Relaxed crystal structures

MgRuGa2 (Fm-3m), no spin, relaxed in r2SCAN:
{"group": "Fm-3m", "cell": {"a": 6.187}, "sites": [["Ru", "4a", 0, 0, 0], ["Mg", "4b", 0.5, 0.5, 0.5], ["Ga", "8c", 0.25, 0.25, 0.25]]}

V2RuOs (Fm-3m), no spin, relaxed in r2SCAN:
{"group": "Fm-3m", "cell": {"a": 5.99}, "sites": [["Ru", "4a", 0, 0, 0], ["Os", "4b", 0.5, 0.5, 0.5], ["V", "8c", 0.25, 0.25, 0.25]]}

MnRuAl2 (Fm-3m), relaxed in r2SCAN:
{"group": "Fm-3m", "cell": {"a": 6.011}, "sites": [["Ru", "4a", 0, 0, 0], ["Mn", "4b", 0.5, 0.5, 0.5], ["Al", "8c", 0.25, 0.25, 0.25]]}

FeRuAl2 (Fm-3m), no spin, relaxed in r2SCAN:
{"group": "Fm-3m", "cell": {"a": 5.842}, "sites": [["Ru", "4a", 0, 0, 0], ["Fe", "4b", 0.5, 0.5, 0.5], ["Al", "8c", 0.25, 0.25, 0.25]]}

RuCuAl2 (Fm-3m), relaxed in r2SCAN:
{"group": "Fm-3m", "cell": {"a": 5.935}, "sites": [["Ru", "4a", 0, 0, 0], ["Cu", "4b", 0.5, 0.5, 0.5], ["Al", "8c", 0.25, 0.25, 0.25]]}
